Relaxed surfaces of Eu2YLiS4 (Pnma)

Miller indices refer to the conventional cell with roughly a = 8.2 Å, b = 8.2 Å, c = 11.7 Å. A slab's termination, or an adsorbate's site, needn't be the most stable one. Unless it was free, the lattice is the bulk crystal's, which may come from another functional.

A (110) slab (16 Eu, 8 Li, 32 S and 8 Y atoms, net moment 112 μB), relaxed in r2SCAN with the first 32 atoms held:
64
Lattice="11.4878 0 0 0 11.4836 0 0 0 24.6748" pbc="T T F"
Li 2.732 1.12 10.601
S 8.606 10.069 10.783
S 5.852 1.415 10.897
Y 8.621 1.388 10.87
S 11.428 1.407 10.888
S 8.626 4.172 10.937
Eu 0.012 4.293 10.913
Eu 5.755 4.29 10.891
S 2.882 4.41 10.866
S 0.108 7.167 10.907
Y 2.877 7.194 10.934
S 5.684 7.176 10.916
Eu 5.732 10.044 10.903
Eu 11.476 10.022 10.9
S 2.862 9.997 11.021
Li 8.476 7.463 11.203
Li 3.011 3.986 13.472
S 8.626 1.452 13.654
Y 8.611 4.255 13.741
S 2.862 7.277 13.737
Eu 0.012 1.427 13.774
Eu 5.755 1.405 13.771
S 5.804 4.273 13.759
S 11.379 4.282 13.768
S 8.606 7.038 13.808
Eu 5.732 7.159 13.784
Eu 11.476 7.156 13.762
S 0.06 10.042 13.786
S 5.636 10.033 13.778
Y 2.867 10.06 13.805
S 2.882 1.38 13.892
Li 8.755 10.329 14.074
Eu 5.701 1.421 8.033
Eu 11.473 1.409 8.012
S 0.091 4.323 7.99
S 5.509 4.283 7.96
Eu 5.783 7.116 8.046
Eu 11.486 7.203 8.042
S 5.801 10.001 7.976
S 11.287 10.033 7.959
S 8.586 1.223 8.131
S 2.838 1.546 8.139
S 8.625 7.237 8.08
S 2.884 7.114 8.189
Y 8.589 9.954 8.184
Y 2.841 4.252 8.258
Li 3.192 9.842 8.418
Li 8.944 4.802 8.509
Li 2.544 6.647 16.166
Li 8.295 1.607 16.257
Y 8.646 7.197 16.417
Y 2.899 1.494 16.491
S 8.604 4.335 16.486
S 8.65 9.903 16.536
S 2.902 10.226 16.544
Eu 0.002 4.246 16.632
S 2.862 4.212 16.595
Eu 5.704 4.333 16.629
Eu 5.786 10.028 16.642
S 0.2 1.416 16.716
S 5.687 1.448 16.699
S 11.396 7.126 16.685
S 5.979 7.166 16.715
Eu 0.015 10.04 16.662

A (001) slab (8 Eu, 4 Li, 16 S and 4 Y atoms, net moment 56 μB), relaxed in r2SCAN with the first 16 atoms held:
32
Lattice="8.114 0 0 0 8.1263 0 0 0 24.3237" pbc="T T F"
Li 4.482 2.032 10.571
S 1.969 4.173 10.721
S 6.026 4.173 10.7
Y 4.012 6.095 10.705
Y 8.069 6.095 10.715
S 1.969 8.017 10.721
S 6.026 8.017 10.7
Li 0.425 2.032 10.85
S 4.05 6.095 13.474
S 8.095 6.095 13.523
Eu 6.077 0.007 13.571
S 0.019 2.032 13.642
Eu 2.037 4.07 13.594
Eu 6.077 4.057 13.571
Eu 2.037 8.12 13.594
S 4.064 2.032 13.691
S 0.01 2.032 7.703
Eu 2.024 0.044 7.92
Eu 6.095 0.038 7.9
S 4.073 2.032 7.9
Eu 2.024 4.019 7.92
Eu 6.095 4.026 7.9
S 4.047 6.095 7.912
S 8.111 6.095 7.94
Y 0.083 2.032 16.32
Y 4.145 2.032 16.343
Li 3.244 6.095 16.341
Li 7.331 6.095 16.255
S 2.13 0.186 16.491
S 6.193 0.186 16.473
S 2.13 3.877 16.491
S 6.193 3.877 16.473

A (011) slab (16 Eu, 8 Li, 32 S and 8 Y atoms, net moment 112 μB), relaxed in r2SCAN:
64
Lattice="8.114 0 0 0 14.0715 0 0 0 28.7312" pbc="T T F"
Eu 6.015 4.706 7.896
Eu 6.156 11.742 7.896
Li 4.013 1.208 8.726
Li 0.044 8.243 8.726
S 8.057 5.855 9.326
S 4.114 12.891 9.326
S 6.014 2.43 9.443
S 6.157 9.466 9.443
S 2.138 2.427 9.525
S 4.104 5.729 9.479
S 1.919 9.463 9.525
S 8.067 12.765 9.479
Y 0.079 3.51 10.946
Y 3.978 10.546 10.946
Eu 2.068 7.017 10.966
Eu 1.989 14.053 10.966
Y 4.029 3.563 11.1
Eu 6.054 7.034 11.08
Y 0.028 10.599 11.1
Eu 6.117 14.07 11.08
S 0.014 1.299 12.598
S 1.968 4.649 12.607
S 6.187 4.618 12.6
S 4.043 8.335 12.598
S 2.089 11.684 12.607
S 5.984 11.653 12.6
S 4.051 1.206 12.678
S 0.006 8.241 12.678
Li 8.107 5.824 13.888
Li 4.064 12.86 13.888
Eu 2.009 2.343 14.371
Eu 6.105 2.358 14.36
Eu 2.048 9.378 14.371
Eu 6.066 9.393 14.36
Li 4.05 5.912 14.843
Li 0.007 12.948 14.843
S 1.927 0.083 16.131
S 6.146 0.052 16.124
S 8.1 3.401 16.134
S 4.063 3.495 16.053
S 2.13 7.118 16.131
S 6.025 7.088 16.124
S 4.071 10.437 16.134
S 8.108 10.531 16.053
Y 4.085 1.138 17.631
Y 8.086 8.173 17.631
Eu 1.997 4.702 17.651
Eu 2.06 11.738 17.651
Y 8.035 1.19 17.785
Eu 6.125 4.719 17.765
Y 4.136 8.226 17.785
Eu 6.046 11.755 17.765
S 5.976 2.273 19.206
S 6.195 9.309 19.206
S 2.1 2.27 19.288
S 0.047 6.007 19.252
S 1.957 9.306 19.288
S 4.01 13.043 19.252
S 4 5.881 19.405
S 0.057 12.917 19.405
Li 4.101 3.493 20.005
Li 8.07 10.528 20.005
Eu 1.958 7.03 20.835
Eu 2.099 14.066 20.835

A (011) slab (24 Eu, 12 Li, 48 S and 12 Y atoms, net moment 168 μB), relaxed in r2SCAN:
96
Lattice="8.114 0 0 0 14.0715 0 0 0 35.3654" pbc="T T F"
Eu 6.025 4.723 7.913
Eu 6.146 11.758 7.913
Li 4.014 1.232 8.746
Li 0.043 8.268 8.746
S 8.062 5.874 9.348
S 4.109 12.91 9.348
S 2.138 2.45 9.549
S 6.036 2.451 9.46
S 4.103 5.744 9.482
S 1.919 9.486 9.549
S 6.135 9.486 9.46
S 8.068 12.78 9.482
Y 0.093 3.543 10.982
Eu 2.062 7.031 10.98
Y 3.964 10.579 10.982
Eu 1.995 14.067 10.98
Eu 6.122 0.015 11.086
Y 4.047 3.578 11.109
Eu 6.049 7.051 11.086
Y 0.01 10.614 11.109
S 0.02 1.313 12.603
S 6.179 4.645 12.62
S 4.037 8.349 12.603
S 5.992 11.681 12.62
S 4.063 1.22 12.68
S 2.027 4.674 12.653
S 8.108 8.255 12.68
S 2.03 11.71 12.653
Li 7.795 5.989 14.189
Li 4.376 13.025 14.189
Eu 2.011 2.334 14.365
Eu 6.1 2.369 14.358
Eu 2.046 9.369 14.365
Eu 6.071 9.405 14.358
Li 3.64 5.719 14.517
Li 0.417 12.754 14.517
S 4.034 3.485 16.047
S 0.023 10.521 16.047
S 1.966 0.056 16.12
S 6.035 0.084 16.106
S 8.111 3.423 16.097
S 2.091 7.092 16.12
S 6.136 7.12 16.106
S 4.06 10.459 16.097
Y 4.014 1.183 17.674
Y 8.071 1.174 17.691
Eu 2.016 4.685 17.707
Eu 6.098 4.709 17.659
Y 0.043 8.219 17.674
Y 4.1 8.21 17.691
Eu 2.041 11.72 17.707
Eu 6.073 11.745 17.659
S 6.023 2.301 19.246
S 6.148 9.337 19.246
S 1.978 2.273 19.259
S 4.08 5.908 19.319
S 0.003 5.971 19.268
S 2.079 9.309 19.259
S 8.091 12.944 19.319
S 4.054 13.006 19.268
Li 4.474 3.675 20.849
Li 7.697 10.71 20.849
Eu 6.068 0.024 21
Eu 2.014 7.025 21.008
Eu 6.103 7.06 21
Eu 2.043 14.06 21.008
Li 0.319 3.404 21.177
Li 3.738 10.44 21.177
S 0.006 1.138 22.685
S 1.935 4.748 22.745
S 6.087 4.719 22.712
S 4.051 8.174 22.685
S 2.122 11.784 22.745
S 6.084 11.755 22.712
S 4.077 1.045 22.762
S 8.094 8.081 22.762
Eu 2.065 2.342 24.279
Y 4.067 5.816 24.257
Eu 1.992 9.378 24.279
Y 8.104 12.851 24.257
Eu 6.052 2.362 24.385
Y 8.021 5.85 24.383
Eu 6.119 9.398 24.385
Y 4.15 12.886 24.383
S 5.976 6.943 25.816
S 6.195 13.979 25.816
S 4.011 3.649 25.883
S 2.078 6.943 25.906
S 0.046 10.685 25.883
S 1.979 13.979 25.906
S 0.052 3.519 26.018
S 4.005 10.555 26.018
Li 8.071 1.126 26.619
Li 4.1 8.161 26.619
Eu 2.089 4.671 27.453
Eu 1.968 11.707 27.453

A (320) slab (40 Eu, 20 Li, 80 S and 20 Y atoms, net moment 279.9 μB), relaxed in r2SCAN with the first 70 atoms held:
160
Lattice="11.4878 0 0 0 29.2862 0 0 0 28.9573" pbc="T T F"
S 5.852 10.68 12.221
Y 8.621 10.658 12.19
S 11.428 10.673 12.211
S 0.06 25.337 12.243
S 5.636 25.33 12.233
Y 2.867 25.351 12.265
Li 8.755 25.562 12.581
S 8.626 28.2 12.68
S 8.626 13.375 12.802
Eu 0.012 13.498 12.801
Eu 5.755 13.499 12.779
S 2.882 13.623 12.779
Eu 5.755 28.131 12.787
Eu 0.012 28.152 12.794
S 2.882 28.083 12.9
Li 3.011 1.435 12.999
Y 8.611 1.646 13.315
S 5.804 1.66 13.337
S 11.379 1.667 13.347
S 0.108 16.318 13.359
Y 2.877 16.339 13.39
S 5.684 16.324 13.369
Li 8.476 16.549 13.707
S 8.606 19.187 13.806
S 8.606 4.362 13.927
Eu 5.732 4.485 13.927
Eu 11.476 4.487 13.905
S 2.862 4.61 13.904
Eu 5.732 19.139 13.919
Eu 11.476 19.119 13.912
S 2.862 19.071 14.026
Li 2.732 21.708 14.125
Y 8.621 21.919 14.441
S 0.06 7.312 14.495
Y 2.867 7.326 14.516
S 5.636 7.305 14.484
S 5.852 21.94 14.473
S 11.428 21.933 14.463
Li 8.755 7.537 14.833
S 8.626 10.175 14.932
Eu 0.012 10.126 15.045
Eu 5.755 10.106 15.038
Eu 5.755 24.76 15.031
S 2.882 24.883 15.03
S 8.626 24.635 15.053
Eu 0.012 24.759 15.052
S 2.882 10.058 15.152
Li 3.011 12.696 15.25
S 5.804 12.921 15.588
Y 8.611 12.906 15.567
S 11.379 12.928 15.599
S 0.108 27.578 15.61
Y 2.877 27.599 15.642
S 5.684 27.585 15.62
Li 8.476 27.81 15.959
S 8.606 1.162 16.057
Eu 5.732 1.114 16.171
Eu 11.476 1.093 16.164
S 8.606 15.623 16.179
Eu 5.732 15.746 16.178
Eu 11.476 15.747 16.157
S 2.862 15.871 16.156
S 2.862 1.045 16.277
Li 2.732 3.683 16.376
S 5.852 3.915 16.724
Y 8.621 3.894 16.693
S 11.428 3.908 16.714
S 0.06 18.572 16.746
S 5.636 18.566 16.736
Y 2.867 18.587 16.768
S 5.302 2.838 7.657
S 0.127 2.913 7.759
Y 2.768 3.108 8.085
Eu 5.755 5.613 8.249
Eu 11.453 5.738 8.287
Li 9.075 3.3 8.36
S 8.601 5.716 8.413
S 2.852 5.695 8.476
S 5.811 8.451 8.825
S 11.245 8.495 8.8
Y 8.568 8.345 9.116
Li 3.203 8.655 9.323
Eu 5.729 11.273 9.425
Eu 11.461 11.265 9.396
S 8.589 11.062 9.493
S 2.847 11.314 9.539
S 0.104 14.11 9.938
S 5.504 14.078 9.9
Y 2.845 13.985 10.191
Eu 5.803 2.338 10.42
Eu 11.432 2.355 10.547
Eu 5.792 16.834 10.546
S 2.861 2.395 10.614
S 8.62 2.441 10.628
Li 8.942 14.475 10.552
Eu -0.001 16.923 10.559
S 8.629 16.949 10.6
S 2.889 16.795 10.679
Li 8.501 4.944 11.012
S 5.804 19.674 11.042
S 11.29 19.71 11.034
S 0.122 5.101 11.087
S 5.641 5.075 11.078
Y 2.873 5.146 11.206
Y 8.593 19.595 11.236
Li 3.212 19.338 11.424
Eu 0.008 22.506 11.647
Eu 5.751 7.874 11.692
S 8.612 7.932 11.722
Eu 11.482 7.884 11.651
S 8.594 22.317 11.723
Eu 5.701 22.512 11.669
S 2.854 22.71 11.711
S 2.874 7.881 11.754
Li 2.692 10.568 11.922
Li 8.796 18.677 17.035
S 8.634 6.535 17.247
S 2.894 6.928 17.234
S 2.876 21.313 17.235
S 8.613 21.365 17.203
Eu 5.786 6.733 17.289
Eu 11.48 6.74 17.31
Eu 0.006 21.362 17.306
Eu 5.737 21.371 17.266
Li 8.275 9.907 17.533
Y 2.895 9.65 17.721
Y 8.615 24.099 17.751
S 0.198 9.535 17.924
S 5.684 9.572 17.915
S 11.366 24.145 17.87
S 5.847 24.17 17.88
Li 2.987 24.301 17.946
S 8.599 12.45 18.278
S 2.868 26.805 18.329
S 8.627 26.85 18.343
Eu 0.001 12.323 18.399
S 2.858 12.296 18.357
Eu 5.696 12.411 18.412
Li 2.546 14.77 18.405
Eu 0.055 26.89 18.411
Eu 5.685 26.907 18.538
Y 8.643 15.26 18.767
S 11.383 15.136 19.019
S 5.984 15.167 19.057
S 8.641 17.931 19.418
Eu 5.759 17.972 19.532
S 2.899 18.183 19.465
Eu 0.027 17.98 19.562
Li 8.285 20.59 19.634
Y 2.92 20.9 19.842
S 5.677 20.794 20.133
S 0.242 20.75 20.157
S 2.887 23.529 20.544
S 8.636 23.551 20.481
Li 2.413 25.945 20.597
Eu 0.034 23.507 20.67
Eu 5.733 23.632 20.708
Y 8.719 26.138 20.873
S 11.361 26.332 21.198
S 6.186 26.408 21.3

A (320) slab (40 Eu, 20 Li, 80 S and 20 Y atoms, net moment 280 μB), relaxed in r2SCAN with the first 58 atoms held:
160
Lattice="11.4878 0 0 0 29.2862 0 0 0 26.7059" pbc="T T F"
Li 8.476 5.289 11.456
S 8.606 7.927 11.554
Eu 5.732 7.878 11.668
Eu 11.476 7.858 11.661
S 8.606 22.387 11.676
Eu 5.732 22.511 11.675
Eu 11.476 22.512 11.654
S 2.862 22.635 11.653
S 2.862 7.81 11.774
Li 2.732 10.448 11.873
S 5.852 10.68 12.221
Y 8.621 10.658 12.19
S 11.428 10.673 12.211
S 0.06 25.337 12.243
S 5.636 25.33 12.233
Y 2.867 25.351 12.265
Li 8.755 25.562 12.581
S 8.626 28.2 12.68
S 8.626 13.375 12.802
Eu 0.012 13.498 12.801
Eu 5.755 13.499 12.779
S 2.882 13.623 12.779
Eu 5.755 28.131 12.787
Eu 0.012 28.152 12.794
S 2.882 28.083 12.9
Li 3.011 1.435 12.999
Y 8.611 1.646 13.315
S 5.804 1.66 13.337
S 11.379 1.667 13.347
S 0.108 16.318 13.359
Y 2.877 16.339 13.39
S 5.684 16.324 13.369
Li 8.476 16.549 13.707
S 8.606 19.187 13.806
S 8.606 4.362 13.927
Eu 5.732 4.485 13.927
Eu 11.476 4.487 13.905
S 2.862 4.61 13.904
Eu 5.732 19.139 13.919
Eu 11.476 19.119 13.912
S 2.862 19.071 14.026
Li 2.732 21.708 14.125
Y 8.621 21.919 14.441
S 0.06 7.312 14.495
Y 2.867 7.326 14.516
S 5.636 7.305 14.484
S 5.852 21.94 14.473
S 11.428 21.933 14.463
Li 8.755 7.537 14.833
S 8.626 10.175 14.932
Eu 0.012 10.126 15.045
Eu 5.755 10.106 15.038
Eu 5.755 24.76 15.031
S 2.882 24.883 15.03
S 8.626 24.635 15.053
Eu 0.012 24.759 15.052
S 2.882 10.058 15.152
Li 3.011 12.696 15.25
S 5.286 2.895 7.58
S 0.134 2.971 7.707
Y 2.77 3.147 8.039
Eu 5.77 20.462 8.238
Li 9.131 3.342 8.331
Eu 5.784 5.595 8.286
Eu 11.457 5.738 8.329
S 2.89 20.475 8.251
Eu 11.48 20.462 8.258
S 8.617 5.725 8.36
S 8.616 20.463 8.397
S 2.865 5.729 8.509
S 5.805 8.441 8.792
S 11.271 8.496 8.784
S 0.209 23.135 8.783
S 5.61 23.144 8.808
Y 8.576 8.365 8.99
Y 2.889 23.047 9.069
Li 8.453 22.877 9.225
Li 3.171 8.474 9.253
Eu 5.718 11.247 9.416
Eu 11.468 11.245 9.398
Eu 5.8 25.911 9.43
Eu 11.429 25.863 9.418
S 8.627 25.984 9.415
S 8.589 11.071 9.48
S 2.847 11.283 9.537
S 2.866 25.825 9.549
S 5.512 14.043 9.89
S 0.103 14.071 9.928
S 11.45 28.646 9.969
S 5.953 28.663 9.962
Y 8.65 28.556 10.093
Y 2.847 13.948 10.184
Eu 5.775 2.174 10.324
Li 2.525 28.231 10.341
S 8.645 2.07 10.499
Eu 0.005 2.178 10.472
Li 8.924 14.428 10.539
Li 3.033 19.352 10.468
S 2.879 2.37 10.569
S 2.887 16.743 10.641
Eu 5.807 16.762 10.59
Eu 11.48 16.828 10.598
S 8.64 16.894 10.687
S 5.785 19.643 10.961
Y 8.613 19.623 10.955
S 11.404 19.672 10.98
S 5.684 5.041 11.107
S 0.102 5.05 11.109
Y 2.878 5.099 11.206
Y 8.61 12.886 15.5
S 5.804 12.943 15.599
S 11.386 12.934 15.597
S 0.083 27.598 15.726
S 5.703 27.627 15.745
Y 2.874 27.648 15.751
S 2.848 1.091 16.019
Eu 0.008 1.157 16.108
Eu 5.681 1.222 16.116
S 8.601 1.242 16.065
S 8.609 15.615 16.137
Li 2.563 3.557 16.167
Eu 11.482 15.807 16.234
S 2.843 15.914 16.207
Li 8.455 27.919 16.237
Eu 5.712 15.81 16.382
Li 8.962 19.04 16.365
Y 8.641 4.036 16.522
Y 2.838 18.715 16.613
S 0.038 18.624 16.736
S 5.535 18.607 16.744
S 5.976 3.941 16.816
S 11.385 3.914 16.778
S 8.641 6.702 17.169
S 2.899 6.913 17.225
S 8.622 21.446 17.157
Eu 0.019 6.74 17.308
Eu 5.77 6.738 17.29
S 2.861 21.287 17.291
Eu 0.059 21.407 17.288
Eu 5.688 21.36 17.276
Li 8.317 9.51 17.453
Li 3.035 24.394 17.481
Y 8.599 24.224 17.637
Y 2.912 9.619 17.716
S 0.217 9.488 17.922
S 5.683 9.543 17.914
S 5.878 24.127 17.898
S 11.279 24.136 17.923
S 8.623 12.256 18.196
S 2.871 12.26 18.346
S 2.872 26.808 18.309
Eu 0.031 12.247 18.377
Eu 5.703 12.389 18.42
Li 2.356 14.643 18.375
Eu 0.008 26.809 18.448
Eu 5.718 26.808 18.468
S 8.597 26.796 18.455
Y 8.718 14.838 18.667
S 11.353 15.014 18.999
S 6.201 15.089 19.126
